Relaxed structures from a DFT study of interstitial Mo at the Frank partial of interstitial type in Si (Fd-3m)

They can include metastable forms and reference structures, such as a clean host or a free molecule. Learned potentials proposed many of the starting structures, and made any amorphous part.

The defect in the dipole's cell (MoSi624), relaxed in r2SCAN:
625
Lattice="20.0514 -20.3168 -0.0005 20.2121 20.3168 -0.0013 0 0 15.3992" pbc="T T T"
Si 25.361 -12.408 0.017
Si 18.652 -9.766 0.015
Si 14.142 -9.131 -0.002
Si 20.898 -9.027 0.035
Si 14.147 -6.748 0.038
Si 25.584 6.788 0.031
Si 18.806 9.016 0.037
Si 25.593 9.185 -0.002
Si 21.054 9.767 0.016
Si 14.334 12.399 0.023
Si 25.375 -10.067 0.053
Si 27.659 -9.544 0.096
Si 27.654 -7.167 0.108
Si 20.915 -6.68 0.074
Si 29.928 -6.628 0.096
Si 23.189 -6.007 0.094
Si 16.38 -5.889 0.063
Si 29.956 -4.257 0.106
Si 23.225 -3.642 0.133
Si 16.389 -3.513 0.114
Si 11.802 -2.807 0.117
Si 18.666 -2.74 0.123
Si 21.054 2.74 0.125
Si 23.339 3.517 0.117
Si 16.463 3.599 0.136
Si 23.351 5.901 0.065
Si 16.506 5.975 0.097
Si 9.784 6.55 0.128
Si 18.786 6.664 0.076
Si 12.05 7.128 0.114
Si 12.046 9.507 0.095
Si 14.326 10.053 0.058
Si 25.501 -2.948 0.156
Si 18.712 -0.369 0.186
Si 20.986 0.368 0.184
Si 14.175 2.889 0.164
Si 28.135 2.954 0.187
Si 9.763 4.155 0.173
Si 25.383 -0.554 0.26
Si 14.178 0.47 0.276
Si 11.916 -0.295 0.423
Si 27.585 0.08 0.526
Si 31.207 1.441 1.32
Si 8.29 -1.337 1.47
Si 6.001 -1.136 1.596
Si 33.592 -1.11 1.724
Si 5.944 1.125 1.655
Si 33.502 1.155 1.731
Si 3.832 1.951 1.741
Si 37.795 1.98 1.74
Si 31.251 3.76 1.75
Si 22.068 18.346 1.735
Si 19.729 -19.151 1.756
Si 17.564 -15.995 1.84
Si 6.382 -4.761 1.839
Si 8.501 -3.63 1.838
Si 35.735 -1.925 1.773
Si 33.369 4.845 1.831
Si 22.123 16.005 1.835
Si 19.918 19.155 1.758
Si 24.119 -16.068 1.87
Si 19.759 -15.207 1.857
Si 26.446 -13.263 1.942
Si 13.114 -13.153 1.862
Si 19.759 -12.877 1.897
Si 15.293 -12.206 1.886
Si 21.994 -12.154 1.918
Si 15.289 -9.852 1.922
Si 10.823 -9.543 1.885
Si 17.515 -9.012 1.944
Si 10.861 -7.171 1.884
Si 33.315 -4.726 1.907
Si 35.605 -4.238 1.874
Si 6.365 4.731 1.897
Si 28.871 7.269 1.863
Si 22.205 9.026 1.943
Si 28.896 9.637 1.882
Si 24.432 9.888 1.92
Si 17.705 12.151 1.919
Si 24.434 12.246 1.884
Si 19.938 12.881 1.897
Si 26.614 13.231 1.862
Si 19.929 15.213 1.855
Si 28.745 -10.458 2.026
Si 22.013 -9.821 1.958
Si 24.29 -9.202 1.981
Si 31.003 -7.525 2.029
Si 24.308 -6.842 2.014
Si 17.525 -6.652 1.985
Si 26.59 -6.229 2.037
Si 12.985 -6.017 1.968
Si 19.785 -5.888 2.003
Si 12.971 -3.585 2.033
Si 19.815 -3.525 2.044
Si 15.233 -2.734 2.046
Si 24.498 2.721 2.041
Si 19.9 3.523 2.045
Si 26.747 3.629 2.021
Si 19.931 5.887 2.003
Si 26.765 6.074 1.95
Si 13.117 6.197 2.043
Si 22.195 6.663 1.982
Si 15.397 6.821 2.018
Si 8.7 7.482 2.038
Si 15.415 9.185 1.984
Si 17.69 9.815 1.959
Si 10.962 10.419 2.024
Si 13.245 13.259 1.95
Si 26.649 -3.822 2.067
Si 28.992 -3.335 2.083
Si 22.101 -2.808 2.061
Si 22.109 -0.427 2.124
Si 17.574 0.419 2.12
Si 17.608 2.795 2.064
Si 10.798 3.15 2.133
Si 13.079 3.792 2.08
Si 15.308 -0.34 2.174
Si 24.367 0.319 2.18
Si 28.553 -1.035 2.293
Mo 28.86 1.568 2.305
Si 10.876 0.715 2.424
Si 8.82 -0.069 3.332
Si 5.021 -1.925 3.543
Si 30.739 0.351 3.45
Si 32.317 -1.514 3.628
Si 2.863 -1.162 3.649
Si 36.782 1.175 3.647
Si 7.146 1.594 3.574
Si 34.627 1.963 3.596
Si 20.744 -18.347 3.685
Si 36.804 -1.14 3.668
Si 2.831 1.151 3.666
Si 30.034 4.261 3.736
Si 18.895 18.354 3.682
Si 20.833 -16.006 3.777
Si 23.05 -15.271 3.798
Si 16.482 -15.22 3.774
Si 23.082 -12.959 3.84
Si 16.444 -12.898 3.81
Si 18.655 -12.1 3.827
Si 11.972 -10.191 3.813
Si 9.71 -6.526 3.801
Si 5.176 -4.213 3.754
Si 9.726 -4.139 3.787
Si 32.231 -3.849 3.831
Si 7.449 3.876 3.819
Si 34.524 4.257 3.76
Si 30.035 6.638 3.773
Si 32.162 7.771 3.793
Si 25.595 9.181 3.846
Si 27.747 10.269 3.812
Si 21.052 12.108 3.824
Si 27.786 12.631 3.794
Si 23.264 12.919 3.805
Si 16.612 12.958 3.84
Si 23.222 15.241 3.765
Si 16.633 15.274 3.797
Si 18.849 16.01 3.775
Si 25.362 -12.407 3.868
Si 25.376 -10.066 3.905
Si 18.655 -9.761 3.866
Si 27.66 -9.542 3.948
Si 14.134 -9.143 3.852
Si 20.902 -9.022 3.886
Si 14.142 -6.756 3.89
Si 20.921 -6.675 3.924
Si 23.197 -6 3.941
Si 16.377 -5.893 3.914
Si 23.352 5.903 3.907
Si 16.506 5.975 3.946
Si 18.786 6.664 3.925
Si 25.589 6.783 3.879
Si 18.806 9.016 3.886
Si 12.046 9.508 3.948
Si 21.054 9.766 3.864
Si 14.327 10.051 3.907
Si 14.335 12.396 3.871
Si 27.654 -7.164 3.961
Si 29.926 -6.618 3.982
Si 29.947 -4.244 4.038
Si 23.241 -3.633 3.977
Si 16.387 -3.516 3.965
Si 25.523 -2.936 4
Si 11.801 -2.807 3.968
Si 18.665 -2.742 3.974
Si 18.709 -0.37 4.04
Si 20.982 0.368 4.039
Si 21.055 2.74 3.972
Si 14.174 2.889 4.014
Si 27.942 3.05 4
Si 23.34 3.52 3.954
Si 16.462 3.6 3.986
Si 9.763 4.155 4.024
Si 9.784 6.55 3.978
Si 12.05 7.128 3.965
Si 25.521 -0.54 4.097
Si 14.177 0.47 4.127
Si 27.811 0.049 4.161
Si 11.914 -0.295 4.275
Si 8.288 -1.335 5.32
Si 6 -1.135 5.445
Si 31.522 1.477 5.396
Si 33.663 -1.1 5.501
Si 5.943 1.125 5.504
Si 33.765 1.163 5.544
Si 19.727 -19.149 5.604
Si 35.783 -1.941 5.58
Si 3.832 1.951 5.591
Si 37.792 1.982 5.589
Si 22.065 18.347 5.582
Si 19.914 19.156 5.601
Si 24.12 -16.068 5.719
Si 17.569 -15.993 5.692
Si 19.763 -15.206 5.708
Si 13.104 -13.168 5.722
Si 19.763 -12.875 5.748
Si 15.286 -12.211 5.739
Si 10.818 -9.555 5.739
Si 10.859 -7.179 5.736
Si 6.381 -4.759 5.689
Si 35.62 -4.246 5.723
Si 8.5 -3.628 5.688
Si 31.204 3.738 5.691
Si 6.365 4.731 5.747
Si 33.326 4.83 5.69
Si 28.861 7.225 5.723
Si 28.899 9.608 5.731
Si 24.434 12.245 5.733
Si 19.939 12.88 5.746
Si 26.612 13.233 5.713
Si 19.929 15.212 5.703
Si 22.123 16.005 5.684
Si 26.448 -13.262 5.792
Si 21.997 -12.151 5.769
Si 15.286 -9.857 5.775
Si 22.017 -9.817 5.808
Si 24.292 -9.196 5.832
Si 17.514 -9.012 5.795
Si 17.527 -6.652 5.835
Si 12.983 -6.022 5.819
Si 33.326 -4.723 5.75
Si 26.74 6.057 5.816
Si 22.197 6.661 5.829
Si 22.205 9.025 5.791
Si 15.416 9.185 5.833
Si 17.691 9.815 5.808
Si 24.432 9.886 5.769
Si 17.705 12.152 5.767
Si 13.249 13.261 5.792
Si 28.747 -10.456 5.877
Si 31.007 -7.528 5.893
Si 24.311 -6.834 5.865
Si 26.593 -6.222 5.89
Si 19.789 -5.885 5.852
Si 26.625 -3.817 5.921
Si 12.969 -3.589 5.883
Si 19.821 -3.521 5.893
Si 22.112 -2.8 5.905
Si 15.232 -2.736 5.897
Si 24.483 2.725 5.887
Si 17.609 2.794 5.913
Si 19.901 3.523 5.893
Si 26.732 3.613 5.935
Si 13.079 3.792 5.93
Si 19.932 5.887 5.851
Si 13.118 6.197 5.894
Si 15.398 6.821 5.869
Si 8.7 7.483 5.888
Si 10.965 10.417 5.881
Si 28.909 -3.197 5.978
Si 22.141 -0.422 5.96
Si 15.306 -0.342 6.024
Si 24.417 0.326 5.996
Si 17.573 0.418 5.971
Si 10.798 3.15 5.984
Si 28.837 -0.769 6.223
Si 10.872 0.715 6.275
Si 8.815 -0.067 7.183
Si 30.86 0.1 7.152
Si 5.018 -1.922 7.392
Si 7.138 1.593 7.428
Si 20.742 -18.346 7.537
Si 32.519 -1.571 7.453
Si 2.86 -1.16 7.497
Si 36.802 -1.144 7.509
Si 2.829 1.152 7.516
Si 36.836 1.171 7.53
Si 34.702 1.961 7.481
Si 18.894 18.352 7.527
Si 20.837 -16.005 7.627
Si 23.053 -15.27 7.648
Si 16.478 -15.217 7.619
Si 9.708 -6.529 7.65
Si 5.174 -4.21 7.602
Si 9.725 -4.14 7.636
Si 29.97 4.203 7.636
Si 34.521 4.252 7.606
Si 32.134 7.742 7.647
Si 27.786 12.624 7.64
Si 23.222 15.239 7.614
Si 18.855 16.009 7.626
Si 23.086 -12.957 7.69
Si 16.446 -12.896 7.66
Si 25.365 -12.403 7.718
Si 18.658 -12.096 7.677
Si 11.963 -10.213 7.666
Si 18.66 -9.756 7.716
Si 14.125 -9.154 7.702
Si 20.908 -9.012 7.736
Si 14.14 -6.764 7.74
Si 32.242 -3.867 7.671
Si 7.448 3.875 7.669
Si 29.995 6.588 7.652
Si 25.578 6.79 7.74
Si 18.807 9.015 7.735
Si 25.59 9.183 7.699
Si 21.056 9.764 7.714
Si 27.747 10.259 7.659
Si 21.053 12.106 7.673
Si 14.335 12.399 7.717
Si 23.264 12.916 7.655
Si 16.614 12.956 7.69
Si 16.64 15.271 7.65
Si 25.379 -10.061 7.754
Si 27.664 -9.535 7.798
Si 27.659 -7.154 7.813
Si 20.93 -6.662 7.774
Si 29.925 -6.582 7.826
Si 23.209 -5.979 7.793
Si 16.375 -5.896 7.764
Si 23.251 -3.603 7.83
Si 16.388 -3.517 7.813
Si 11.799 -2.808 7.817
Si 18.668 -2.741 7.822
Si 21.055 2.742 7.822
Si 27.928 2.811 7.836
Si 23.338 3.52 7.812
Si 16.466 3.599 7.837
Si 23.347 5.903 7.759
Si 16.508 5.974 7.796
Si 9.784 6.549 7.828
Si 18.789 6.663 7.775
Si 12.05 7.127 7.817
Si 12.047 9.505 7.801
Si 14.327 10.052 7.755
Si 29.937 -4.19 7.87
Si 25.538 -2.9 7.855
Si 18.72 -0.369 7.884
Si 21 0.368 7.879
Si 14.176 2.888 7.864
Si 9.762 4.155 7.874
Si 25.535 -0.476 7.959
Si 14.174 0.469 7.975
Si 11.912 -0.296 8.123
Si 27.805 0.277 8.084
Si 8.282 -1.335 9.169
Si 31.375 1.363 9.158
Si 5.992 -1.136 9.298
Si 33.662 1.158 9.343
Si 35.828 -1.944 9.45
Si 33.722 -1.105 9.383
Si 5.933 1.125 9.359
Si 3.819 1.949 9.449
Si 22.065 18.346 9.431
Si 19.75 -19.151 9.471
Si 17.571 -15.992 9.536
Si 6.378 -4.758 9.536
Si 8.498 -3.628 9.537
Si 37.824 1.982 9.465
Si 31.203 3.664 9.524
Si 33.318 4.8 9.538
Si 22.126 16.004 9.534
Si 19.915 19.154 9.451
Si 24.12 -16.07 9.57
Si 19.764 -15.204 9.555
Si 26.447 -13.262 9.642
Si 13.093 -13.191 9.565
Si 19.766 -12.873 9.596
Si 15.276 -12.222 9.586
Si 21.999 -12.149 9.617
Si 15.283 -9.865 9.623
Si 10.814 -9.557 9.588
Si 17.511 -9.015 9.643
Si 10.858 -7.181 9.584
Si 33.324 -4.73 9.598
Si 35.619 -4.246 9.571
Si 6.365 4.73 9.597
Si 28.845 7.235 9.583
Si 22.205 9.024 9.644
Si 28.891 9.612 9.586
Si 24.431 9.885 9.624
Si 17.707 12.15 9.617
Si 24.432 12.245 9.586
Si 19.941 12.879 9.595
Si 26.61 13.235 9.558
Si 13.252 13.257 9.643
Si 19.934 15.212 9.554
Si 28.747 -10.455 9.726
Si 22.019 -9.814 9.657
Si 24.294 -9.191 9.68
Si 31.005 -7.511 9.735
Si 24.313 -6.828 9.715
Si 17.526 -6.655 9.684
Si 26.593 -6.214 9.739
Si 12.982 -6.024 9.667
Si 19.788 -5.884 9.702
Si 12.97 -3.589 9.731
Si 19.819 -3.521 9.743
Si 15.232 -2.736 9.745
Si 24.49 2.738 9.749
Si 19.908 3.523 9.749
Si 26.749 3.601 9.748
Si 19.933 5.888 9.704
Si 26.737 6.045 9.667
Si 13.12 6.192 9.742
Si 22.198 6.66 9.685
Si 15.399 6.82 9.717
Si 8.7 7.483 9.738
Si 15.418 9.184 9.681
Si 17.693 9.813 9.658
Si 10.963 10.427 9.726
Si 26.627 -3.806 9.773
Si 28.905 -3.166 9.825
Si 22.108 -2.795 9.758
Si 22.136 -0.418 9.812
Si 17.574 0.419 9.814
Si 17.613 2.795 9.765
Si 10.797 3.149 9.833
Si 13.079 3.789 9.779
Si 15.307 -0.342 9.87
Si 24.406 0.339 9.861
Si 28.808 -0.725 10.115
Si 10.874 0.714 10.123
Si 8.818 -0.068 11.03
Si 30.847 0.094 11.022
Si 5.01 -1.924 11.246
Si 32.515 -1.576 11.3
Si 7.144 1.593 11.273
Si 34.631 1.946 11.298
Si 20.734 -18.349 11.411
Si 2.85 -1.163 11.354
Si 36.827 -1.142 11.375
Si 2.822 1.15 11.381
Si 36.786 1.172 11.364
Si 34.527 4.243 11.449
Si 18.911 18.353 11.388
Si 20.834 -16.007 11.476
Si 23.051 -15.271 11.496
Si 16.482 -15.223 11.465
Si 23.084 -12.958 11.539
Si 16.446 -12.901 11.504
Si 18.657 -12.098 11.523
Si 11.963 -10.214 11.512
Si 14.125 -9.155 11.549
Si 9.708 -6.523 11.496
Si 5.174 -4.212 11.454
Si 9.725 -4.137 11.483
Si 32.24 -3.87 11.519
Si 7.448 3.875 11.518
Si 29.981 4.183 11.468
Si 30.002 6.578 11.491
Si 32.135 7.74 11.49
Si 27.738 10.277 11.503
Si 21.051 12.108 11.526
Si 27.782 12.637 11.487
Si 23.262 12.92 11.506
Si 16.617 12.954 11.539
Si 23.22 15.242 11.467
Si 16.643 15.269 11.495
Si 18.856 16.009 11.474
Si 25.363 -12.404 11.567
Si 25.378 -10.062 11.603
Si 18.659 -9.758 11.564
Si 27.663 -9.536 11.645
Si 20.906 -9.014 11.584
Si 14.139 -6.764 11.588
Si 20.928 -6.664 11.623
Si 23.206 -5.981 11.642
Si 16.374 -5.897 11.612
Si 23.351 5.903 11.617
Si 16.507 5.976 11.646
Si 18.788 6.664 11.626
Si 25.588 6.776 11.598
Si 18.806 9.016 11.587
Si 25.593 9.176 11.552
Si 12.049 9.501 11.641
Si 21.055 9.766 11.566
Si 14.329 10.047 11.603
Si 14.34 12.391 11.565
Si 27.657 -7.155 11.659
Si 29.921 -6.574 11.671
Si 29.93 -4.174 11.718
Si 23.247 -3.605 11.681
Si 16.386 -3.518 11.662
Si 25.532 -2.9 11.708
Si 11.801 -2.807 11.666
Si 18.665 -2.742 11.671
Si 18.709 -0.369 11.73
Si 20.982 0.37 11.725
Si 21.065 2.743 11.681
Si 27.921 2.814 11.685
Si 14.176 2.888 11.713
Si 23.356 3.521 11.681
Si 16.464 3.6 11.685
Si 9.762 4.154 11.723
Si 9.784 6.549 11.677
Si 12.051 7.124 11.662
Si 25.515 -0.476 11.82
Si 14.178 0.47 11.824
Si 11.915 -0.295 11.972
Si 27.774 0.288 11.98
Si 8.287 -1.336 13.017
Si 31.355 1.377 13.009
Si 5.998 -1.136 13.145
Si 33.713 -1.107 13.234
Si 5.948 1.124 13.206
Si 33.639 1.158 13.202
Si 19.694 -19.15 13.329
Si 35.82 -1.944 13.299
Si 3.838 1.95 13.295
Si 37.746 1.975 13.325
Si 22.055 18.349 13.294
Si 19.901 19.155 13.322
Si 24.119 -16.068 13.42
Si 17.566 -15.998 13.386
Si 19.761 -15.21 13.404
Si 13.104 -13.182 13.406
Si 19.759 -12.879 13.445
Si 15.284 -12.219 13.43
Si 10.816 -9.548 13.432
Si 10.858 -7.174 13.43
Si 6.381 -4.758 13.388
Si 33.335 -4.743 13.436
Si 35.624 -4.249 13.416
Si 8.501 -3.628 13.387
Si 31.215 3.695 13.366
Si 6.364 4.73 13.446
Si 33.333 4.808 13.377
Si 28.848 7.259 13.412
Si 28.888 9.629 13.42
Si 24.433 12.247 13.434
Si 19.938 12.882 13.448
Si 26.611 13.235 13.41
Si 19.927 15.214 13.408
Si 22.121 16.007 13.387
Si 26.447 -13.263 13.491
Si 21.993 -12.154 13.466
Si 15.286 -9.862 13.469
Si 22.014 -9.82 13.506
Si 24.289 -9.198 13.529
Si 17.512 -9.016 13.491
Si 17.524 -6.655 13.533
Si 12.983 -6.019 13.515
Si 26.756 6.03 13.528
Si 22.196 6.661 13.536
Si 22.204 9.025 13.494
Si 15.416 9.186 13.534
Si 17.691 9.816 13.51
Si 24.43 9.888 13.47
Si 17.704 12.153 13.471
Si 13.255 13.248 13.488
Si 28.746 -10.458 13.573
Si 31.01 -7.535 13.564
Si 24.307 -6.837 13.564
Si 26.588 -6.226 13.587
Si 19.785 -5.888 13.551
Si 26.617 -3.822 13.621
Si 12.97 -3.587 13.58
Si 19.815 -3.525 13.592
Si 22.102 -2.803 13.61
Si 15.232 -2.735 13.595
Si 24.521 2.728 13.619
Si 17.609 2.795 13.613
Si 19.901 3.523 13.596
Si 26.813 3.574 13.649
Si 13.079 3.791 13.629
Si 19.931 5.887 13.554
Si 13.118 6.196 13.592
Si 15.398 6.822 13.568
Si 8.7 7.482 13.586
Si 10.965 10.412 13.565
Si 28.892 -3.167 13.672
Si 22.105 -0.424 13.654
Si 15.308 -0.341 13.722
Si 24.359 0.332 13.707
Si 17.575 0.419 13.667
Si 10.798 3.149 13.682
Si 28.734 -0.73 14.027
Si 10.876 0.714 13.973
Si 30.819 0.042 14.822
Si 8.821 -0.07 14.881
Si 5.021 -1.925 15.094
Si 32.491 -1.599 15.136
Si 7.149 1.593 15.125
Si 20.744 -18.348 15.238
Si 2.864 -1.161 15.201
Si 36.774 -1.144 15.249
Si 2.831 1.151 15.216
Si 36.711 1.171 15.247
Si 34.531 1.938 15.204
Si 20.832 -16.007 15.327
Si 23.049 -15.272 15.347
Si 16.481 -15.228 15.314
Si 9.71 -6.525 15.347
Si 5.176 -4.212 15.305
Si 9.726 -4.138 15.334
Si 34.525 4.242 15.296
Si 30.038 4.39 15.281
Si 30.056 6.721 15.318
Si 32.183 7.806 15.333
Si 27.786 12.632 15.338
Si 23.221 15.241 15.315
Si 18.846 16.013 15.329
Si 18.874 18.358 15.253
Si 23.081 -12.96 15.389
Si 16.439 -12.905 15.354
Si 18.65 -12.105 15.373
Si 11.985 -10.169 15.358
Si 32.253 -3.897 15.355
Si 7.449 3.876 15.368
Si 27.745 10.27 15.354
Si 21.052 12.108 15.375
Si 23.264 12.919 15.355
Si 16.611 12.96 15.394
Si 16.632 15.276 15.353
